Relaxed crystal structures

CaV3O6 (C2), relaxed in r2SCAN+U:
{"group": "C2", "cell": {"a": 8.826, "b": 9.83, "c": 10.345, "beta": 106.49}, "sites": [["Ca", "4c", 0.1842, 0, 0.0002], ["Ca", "4c", 0.1839, 0.7239, 0.5006], ["V", "4c", 0.0563, 0.4758, 0.6763], ["V", "4c", 0.0603, 0.2486, 0.1765], ["V", "4c", 0.098, 0.7412, 0.8174], ["V", "4c", 0.1082, 0.9805, 0.3213], ["V", "4c", 0.2238, 0.9779, 0.6838], ["V", "4c", 0.2261, 0.7455, 0.1782], ["O", "2a", 0, 0.1725, 0], ["O", "2b", 0, 0.5534, 0.5], ["O", "4c", 0.0428, 0.8403, 0.6437], ["O", "4c", 0.0496, 0.8851, 0.1442], ["O", "4c", 0.0874, 0.108, 0.7587], ["O", "4c", 0.0924, 0.6217, 0.2583], ["O", "4c", 0.1226, 0.3493, 0.3534], ["O", "4c", 0.1243, 0.3767, 0.8526], ["O", "4c", 0.1613, 0.0312, 0.4912], ["O", "4c", 0.1652, 0.6929, 0.0062], ["O", "4c", 0.2234, 0.3459, 0.6495], ["O", "4c", 0.2237, 0.3735, 0.1479], ["O", "4c", 0.2489, 0.6052, 0.7488]]}
